Relaxed structures from a DFT study of F2 adsorbed on α-cristobalite SiO2(101) with 4.9 single silanols per nm²

They can include metastable forms and reference structures, such as a clean host or a free molecule. Learned potentials proposed many of the starting structures, and made any amorphous part.

A slab (F2H16O64Si32), relaxed in r2SCAN+rVV10 with the first 40 atoms held:
114
Lattice="12.8567 0 0 -2.0524 12.6918 0 0 0 25" pbc="T T F"
H 7.08 2.814 5
H 3.353 5.987 5
H -0.375 9.16 5
H 8.755 12.333 5
H 1.73 0.184 5.474
H 10.859 3.357 5.474
H 7.132 6.53 5.474
H 3.405 9.703 5.474
O 5.86 1.102 6.332
O 2.133 4.275 6.332
O 11.262 7.448 6.332
O 7.535 10.621 6.332
Si 6.589 2.542 6.355
Si 2.862 5.715 6.355
Si -0.866 8.888 6.355
Si 8.264 12.061 6.355
Si 2.254 0.294 6.843
O 9.267 0.518 6.773
Si 11.383 3.467 6.843
O 5.539 3.691 6.773
Si 7.656 6.64 6.843
O 1.812 6.864 6.773
Si 3.929 9.813 6.843
O 10.941 10.037 6.773
O 0 2.816 6.898
O 9.129 5.989 6.898
O 5.402 9.162 6.898
O 1.675 12.335 6.898
Si 5.232 0.017 7.345
O 2.383 1.84 7.29
Si 1.505 3.19 7.345
O 11.512 5.013 7.29
Si 10.634 6.363 7.345
O 7.785 8.186 7.29
Si 6.907 9.536 7.345
O 4.058 11.358 7.29
O 7.806 2.577 7.414
O 4.078 5.75 7.414
O 0.351 8.923 7.414
O 9.48 12.096 7.414
Si 9.106 1.719 7.853
O 10.407 2.675 7.864
Si 5.378 4.891 7.852
O 6.679 5.848 7.864
Si 1.649 8.065 7.852
O 2.953 9.019 7.864
Si 10.78 11.238 7.854
O -0.775 12.194 7.863
O 5.246 0.66 8.823
O 1.523 3.834 8.823
O 10.654 7.008 8.822
O 6.922 10.175 8.826
O 5.191 4.309 9.347
O 1.445 7.493 9.349
O 8.919 1.146 9.353
O 10.592 10.665 9.354
O 0.065 2.178 10.244
O 9.19 5.357 10.24
O 1.74 11.694 10.245
Si 4.572 0.422 10.265
Si 0.849 3.595 10.264
Si 9.979 6.771 10.262
O 5.465 8.532 10.264
Si 6.253 9.946 10.272
O 3.553 1.629 10.601
O -0.168 4.805 10.596
O 8.965 7.984 10.591
O 5.243 11.161 10.602
Si 9.39 1.366 10.888
Si 5.663 4.524 10.883
Si 1.926 7.702 10.882
Si 11.062 10.879 10.891
O 10.859 0.755 11.144
O 7.136 3.922 11.138
O 3.399 7.089 11.104
O -0.323 10.272 11.143
O 5.779 6.094 11.243
O 9.513 2.933 11.253
O 2.05 9.267 11.259
O -1.677 12.445 11.262
O 5.735 0.451 11.39
Si 12.406 1.134 11.381
O 2.011 3.622 11.391
Si 8.68 4.31 11.376
O 11.139 6.792 11.39
Si 4.94 7.464 11.37
O 7.414 9.967 11.399
Si 1.225 10.648 11.381
Si 3.33 2.756 11.747
Si -0.397 5.926 11.745
Si 8.736 9.099 11.747
Si 5.006 12.287 11.747
O 8.331 0.59 11.835
O 4.611 3.739 11.828
O 0.877 6.918 11.834
O 10.007 10.094 11.836
O -0.221 1.815 12.844
O 8.909 4.99 12.839
O 1.457 11.327 12.844
O 5.146 8.112 12.856
H 0.683 1.769 13.185
O 2.971 2.041 13.166
H 9.812 4.944 13.181
O -0.756 5.208 13.162
H 6.045 8.058 13.208
O 8.385 8.37 13.16
H 2.361 11.281 13.184
O 4.647 11.578 13.169
H 8.788 7.513 13.334
H 3.385 1.192 13.358
H -0.347 4.357 13.351
H 5.099 10.758 13.393
F 3.875 6.11 13.886
F 3.152 4.939 14.195

A slab (F2H16O64Si32), relaxed in r2SCAN+rVV10 with the first 40 atoms held:
114
Lattice="12.8567 0 0 -2.0524 12.6918 0 0 0 25" pbc="T T F"
H 7.08 2.814 5
H 3.353 5.987 5
H -0.375 9.16 5
H 8.755 12.333 5
H 1.73 0.184 5.474
H 10.859 3.357 5.474
H 7.132 6.53 5.474
H 3.405 9.703 5.474
O 5.86 1.102 6.332
O 2.133 4.275 6.332
O 11.262 7.448 6.332
O 7.535 10.621 6.332
Si 6.589 2.542 6.355
Si 2.862 5.715 6.355
Si -0.866 8.888 6.355
Si 8.264 12.061 6.355
Si 2.254 0.294 6.843
O 9.267 0.518 6.773
Si 11.383 3.467 6.843
O 5.539 3.691 6.773
Si 7.656 6.64 6.843
O 1.812 6.864 6.773
Si 3.929 9.813 6.843
O 10.941 10.037 6.773
O 0 2.816 6.898
O 9.129 5.989 6.898
O 5.402 9.162 6.898
O 1.675 12.335 6.898
Si 5.232 0.017 7.345
O 2.383 1.84 7.29
Si 1.505 3.19 7.345
O 11.512 5.013 7.29
Si 10.634 6.363 7.345
O 7.785 8.186 7.29
Si 6.907 9.536 7.345
O 4.058 11.358 7.29
O 7.806 2.577 7.414
O 4.078 5.75 7.414
O 0.351 8.923 7.414
O 9.48 12.096 7.414
Si 9.108 1.719 7.851
O 10.408 2.676 7.864
Si 5.379 4.894 7.854
O 6.681 5.848 7.863
Si 1.65 8.065 7.853
O 2.953 9.02 7.863
Si 10.775 11.236 7.85
O -0.774 12.188 7.865
O 5.238 0.627 8.845
O 1.525 3.832 8.822
O 10.663 7.01 8.82
O 6.942 10.182 8.819
O 10.536 10.655 9.336
O 8.929 1.145 9.35
O 5.197 4.336 9.361
O 1.457 7.492 9.351
O 0.102 2.143 10.243
O 9.217 5.334 10.224
O 5.474 8.508 10.207
Si 4.59 0.393 10.306
Si 0.864 3.572 10.266
Si 9.994 6.755 10.26
Si 6.267 9.919 10.252
O 1.731 11.682 10.303
O -0.165 4.769 10.608
O 8.966 7.951 10.599
O 5.246 11.127 10.584
O 3.609 1.622 10.667
Si 9.415 1.359 10.882
Si 5.68 4.55 10.894
Si 1.931 7.693 10.888
Si 11.042 10.837 10.862
O -0.352 10.183 11.023
O 10.883 0.746 11.132
O 7.151 3.937 11.137
O 3.41 7.091 11.119
O -1.663 12.398 11.247
O 9.525 2.923 11.261
O 5.793 6.115 11.282
O 2.043 9.255 11.282
O 5.758 0.373 11.433
Si 12.438 1.097 11.376
O 2.033 3.61 11.381
Si 8.7 4.305 11.372
O 11.154 6.772 11.388
Si 4.949 7.487 11.36
O 7.415 9.933 11.388
Si 1.16 10.607 11.381
Si -0.388 5.902 11.747
Si 5.064 12.243 11.74
O 8.354 0.58 11.821
Si 3.359 2.777 11.78
O 4.634 3.769 11.848
O 0.89 6.889 11.831
Si 8.733 9.069 11.751
O 10.002 10.066 11.834
O -0.182 1.765 12.841
O 8.933 4.996 12.83
O 5.146 8.226 12.805
O 1.187 11.232 12.874
H 0.715 1.698 13.196
O 2.976 2.15 13.226
H 9.836 4.948 13.173
O -0.748 5.197 13.17
H 6.042 8.194 13.17
O 8.375 8.347 13.164
H 4.851 10.519 13.188
O 4.914 11.485 13.183
H 8.744 7.472 13.328
H 2.026 11.377 13.319
H -0.322 4.358 13.377
H 3.589 1.584 13.706
F 3.374 12.456 14.415
F 4.409 0.473 15.178

A slab (F2H16O64Si32), relaxed in r2SCAN+rVV10 with the first 40 atoms held:
114
Lattice="12.8567 0 0 -2.0524 12.6918 0 0 0 25" pbc="T T F"
H 7.08 2.814 5
H 3.353 5.987 5
H -0.375 9.16 5
H 8.755 12.333 5
H 1.73 0.184 5.474
H 10.859 3.357 5.474
H 7.132 6.53 5.474
H 3.405 9.703 5.474
O 5.86 1.102 6.332
O 2.133 4.275 6.332
O 11.262 7.448 6.332
O 7.535 10.621 6.332
Si 6.589 2.542 6.355
Si 2.862 5.715 6.355
Si -0.866 8.888 6.355
Si 8.264 12.061 6.355
Si 2.254 0.294 6.843
O 9.267 0.518 6.773
Si 11.383 3.467 6.843
O 5.539 3.691 6.773
Si 7.656 6.64 6.843
O 1.812 6.864 6.773
Si 3.929 9.813 6.843
O 10.941 10.037 6.773
O 0 2.816 6.898
O 9.129 5.989 6.898
O 5.402 9.162 6.898
O 1.675 12.335 6.898
Si 5.232 0.017 7.345
O 2.383 1.84 7.29
Si 1.505 3.19 7.345
O 11.512 5.013 7.29
Si 10.634 6.363 7.345
O 7.785 8.186 7.29
Si 6.907 9.536 7.345
O 4.058 11.358 7.29
O 7.806 2.577 7.414
O 4.078 5.75 7.414
O 0.351 8.923 7.414
O 9.48 12.096 7.414
Si 9.106 1.719 7.853
O 10.407 2.675 7.863
Si 5.378 4.891 7.853
O 6.679 5.849 7.863
Si 1.649 8.065 7.852
O 2.954 9.019 7.864
Si 10.78 11.238 7.853
O -0.775 12.194 7.863
O 5.247 0.661 8.823
O 1.522 3.833 8.823
O 10.654 7.007 8.823
O 6.924 10.175 8.826
O 5.193 4.31 9.348
O 1.445 7.493 9.348
O 8.92 1.145 9.352
O 10.593 10.663 9.353
O 0.059 2.183 10.246
O 9.187 5.361 10.244
O 1.738 11.697 10.245
Si 4.572 0.424 10.265
Si 0.848 3.598 10.264
Si 9.979 6.773 10.264
O 5.467 8.533 10.265
Si 6.255 9.947 10.271
O 3.555 1.632 10.6
O -0.166 4.811 10.595
O 8.968 7.988 10.594
O 5.244 11.163 10.601
Si 9.39 1.367 10.888
Si 5.662 4.526 10.885
Si 1.926 7.705 10.881
Si 11.064 10.881 10.889
O 10.859 0.755 11.148
O 7.134 3.924 11.143
O 3.399 7.091 11.1
O -0.323 10.272 11.145
O 9.512 2.935 11.249
O 5.778 6.096 11.244
O 2.051 9.27 11.255
O -1.675 12.449 11.253
O 5.734 0.451 11.39
Si 12.406 1.136 11.381
O 2.009 3.622 11.391
Si 8.68 4.311 11.379
O 11.139 6.793 11.393
Si 4.939 7.466 11.371
O 7.415 9.97 11.4
Si 1.224 10.65 11.38
Si 3.329 2.758 11.747
Si -0.395 5.93 11.746
Si 8.738 9.104 11.748
Si 5.008 12.287 11.745
O 8.33 0.592 11.835
O 4.608 3.743 11.829
O 0.879 6.923 11.835
O 10.008 10.102 11.837
O -0.217 1.81 12.846
O 8.911 4.985 12.844
O 1.457 11.327 12.845
O 5.141 8.113 12.858
H 0.69 1.767 13.181
O 2.972 2.042 13.166
H 9.815 4.937 13.183
O -0.748 5.213 13.165
H 6.041 8.061 13.209
O 8.387 8.379 13.163
H 2.362 11.282 13.182
O 4.652 11.576 13.167
H 8.793 7.524 13.343
H 3.38 1.191 13.356
H -0.324 4.372 13.362
H 5.09 10.747 13.38
F 3.803 6.118 13.859
F 3.033 4.968 14.132

A slab (F2H16O64Si32), relaxed in r2SCAN+rVV10 with the first 40 atoms held:
114
Lattice="12.8567 0 0 -2.0524 12.6918 0 0 0 25" pbc="T T F"
H 7.08 2.814 5
H 3.353 5.987 5
H -0.375 9.16 5
H 8.755 12.333 5
H 1.73 0.184 5.474
H 10.859 3.357 5.474
H 7.132 6.53 5.474
H 3.405 9.703 5.474
O 5.86 1.102 6.332
O 2.133 4.275 6.332
O 11.262 7.448 6.332
O 7.535 10.621 6.332
Si 6.589 2.542 6.355
Si 2.862 5.715 6.355
Si -0.866 8.888 6.355
Si 8.264 12.061 6.355
Si 2.254 0.294 6.843
O 9.267 0.518 6.773
Si 11.383 3.467 6.843
O 5.539 3.691 6.773
Si 7.656 6.64 6.843
O 1.812 6.864 6.773
Si 3.929 9.813 6.843
O 10.941 10.037 6.773
O 0 2.816 6.898
O 9.129 5.989 6.898
O 5.402 9.162 6.898
O 1.675 12.335 6.898
Si 5.232 0.017 7.345
O 2.383 1.84 7.29
Si 1.505 3.19 7.345
O 11.512 5.013 7.29
Si 10.634 6.363 7.345
O 7.785 8.186 7.29
Si 6.907 9.536 7.345
O 4.058 11.358 7.29
O 7.806 2.577 7.414
O 4.078 5.75 7.414
O 0.351 8.923 7.414
O 9.48 12.096 7.414
Si 9.108 1.72 7.851
O 10.408 2.677 7.862
Si 5.378 4.892 7.852
O 6.679 5.848 7.863
Si 1.65 8.065 7.853
O 2.953 9.02 7.865
Si 10.775 11.237 7.85
O -0.774 12.188 7.865
O 5.258 0.629 8.838
O 1.533 3.831 8.824
O 10.668 7.012 8.819
O 6.911 10.18 8.824
O 10.539 10.663 9.341
O 8.935 1.151 9.351
O 5.192 4.314 9.351
O 1.456 7.499 9.356
O 0.117 2.136 10.239
O 9.197 5.347 10.209
Si 4.609 0.403 10.294
Si 0.874 3.568 10.268
Si 9.989 6.759 10.254
O 5.464 8.534 10.264
Si 6.257 9.95 10.277
O 1.73 11.698 10.292
O 3.607 1.63 10.611
O -0.161 4.761 10.607
O 8.971 7.962 10.59
O 5.248 11.157 10.633
Si 9.418 1.379 10.882
Si 5.674 4.53 10.883
Si 1.921 7.689 10.896
Si 11.046 10.841 10.867
O -0.343 10.193 11.024
O 10.886 0.759 11.133
O 7.148 3.925 11.127
O 3.398 7.086 11.132
O 9.544 2.948 11.245
O 5.787 6.101 11.242
O 2.025 9.25 11.309
O -1.665 12.399 11.267
O 5.761 0.407 11.425
Si 12.439 1.103 11.377
O 2.035 3.604 11.394
Si 8.693 4.313 11.358
O 11.146 6.76 11.384
Si 4.943 7.468 11.369
O 7.433 9.953 11.384
Si 1.175 10.623 11.364
Si -0.396 5.89 11.746
Si 8.737 9.073 11.747
O 8.355 0.629 11.83
Si 3.363 2.751 11.754
O 4.627 3.757 11.842
O 0.877 6.886 11.836
O 10.018 10.059 11.842
Si 5.065 12.285 11.794
O -0.181 1.787 12.838
O 8.914 5.017 12.813
O 1.34 11.34 12.817
O 5.131 8.116 12.856
H 0.725 1.746 13.174
O 3.015 2.035 13.175
H 9.812 4.962 13.168
O -0.752 5.177 13.166
H 6.029 8.239 13.193
O 8.378 8.336 13.153
H -0.376 4.306 13.335
H 8.692 7.432 13.273
O 4.974 11.621 13.262
H 3.473 1.213 13.378
H 4.527 10.775 13.356
H 1.403 10.772 13.59
F 3.404 8.952 14.109
F 2.306 9.436 14.891

A slab (F2H16O64Si32), relaxed in r2SCAN+rVV10 with the first 40 atoms held:
114
Lattice="12.8567 0 0 -2.0524 12.6918 0 0 0 25" pbc="T T F"
H 7.08 2.814 5
H 3.353 5.987 5
H -0.375 9.16 5
H 8.755 12.333 5
H 1.73 0.184 5.474
H 10.859 3.357 5.474
H 7.132 6.53 5.474
H 3.405 9.703 5.474
O 5.86 1.102 6.332
O 2.133 4.275 6.332
O 11.262 7.448 6.332
O 7.535 10.621 6.332
Si 6.589 2.542 6.355
Si 2.862 5.715 6.355
Si -0.866 8.888 6.355
Si 8.264 12.061 6.355
Si 2.254 0.294 6.843
O 9.267 0.518 6.773
Si 11.383 3.467 6.843
O 5.539 3.691 6.773
Si 7.656 6.64 6.843
O 1.812 6.864 6.773
Si 3.929 9.813 6.843
O 10.941 10.037 6.773
O 0 2.816 6.898
O 9.129 5.989 6.898
O 5.402 9.162 6.898
O 1.675 12.335 6.898
Si 5.232 0.017 7.345
O 2.383 1.84 7.29
Si 1.505 3.19 7.345
O 11.512 5.013 7.29
Si 10.634 6.363 7.345
O 7.785 8.186 7.29
Si 6.907 9.536 7.345
O 4.058 11.358 7.29
O 7.806 2.577 7.414
O 4.078 5.75 7.414
O 0.351 8.923 7.414
O 9.48 12.096 7.414
Si 9.109 1.721 7.847
O 10.408 2.678 7.863
Si 5.378 4.891 7.852
O 6.677 5.849 7.863
Si 1.65 8.064 7.854
O 2.954 9.019 7.864
Si 10.777 11.237 7.852
O -0.774 12.189 7.864
O 5.261 0.637 8.835
O 1.533 3.836 8.822
O 10.663 7.016 8.818
O 6.9 10.17 8.831
O 8.939 1.147 9.346
O 5.194 4.302 9.346
O 10.548 10.666 9.344
O 1.46 7.49 9.353
O 0.118 2.151 10.242
O 9.174 5.372 10.213
Si 4.59 0.408 10.281
Si 0.874 3.583 10.268
Si 9.982 6.775 10.254
O 5.47 8.545 10.321
Si 6.266 9.956 10.296
O 1.734 11.697 10.276
O 3.588 1.632 10.598
O -0.16 4.777 10.605
O 8.975 7.989 10.59
O 5.264 11.173 10.651
Si 9.439 1.397 10.867
Si 5.677 4.514 10.879
Si 1.922 7.692 10.893
Si 11.066 10.851 10.868
O -0.323 10.209 11.028
O 10.896 0.765 11.128
O 7.152 3.911 11.126
O 3.394 7.07 11.134
O 9.563 2.966 11.213
O 5.789 6.087 11.229
O 2.051 9.255 11.276
O -1.649 12.413 11.258
O 5.752 0.434 11.413
Si 12.45 1.112 11.378
O 2.039 3.62 11.391
Si 8.694 4.319 11.354
O 11.138 6.768 11.385
Si 4.937 7.444 11.382
O 7.447 9.981 11.395
Si 1.199 10.624 11.372
Si -0.4 5.904 11.746
Si 5.066 12.34 11.749
O 8.366 0.658 11.822
Si 3.354 2.748 11.75
O 4.63 3.741 11.839
O 0.872 6.899 11.833
Si 8.752 9.097 11.754
O 10.035 10.076 11.846
O -0.18 1.789 12.841
O 8.918 4.998 12.818
O 1.36 11.322 12.826
O 5.091 8.03 12.903
H 0.721 1.741 13.19
O 3.001 2.021 13.162
H 9.819 4.949 13.167
O -0.765 5.19 13.162
H 5.984 8.21 13.23
O 8.38 8.365 13.157
F 4.91 11.689 13.174
H 3.411 1.169 13.344
H 8.751 7.492 13.325
H -0.354 4.342 13.36
H 1.811 10.816 13.518
H 3.696 8.379 13.881
O 2.824 8.507 14.332
F 2.959 9.908 14.637
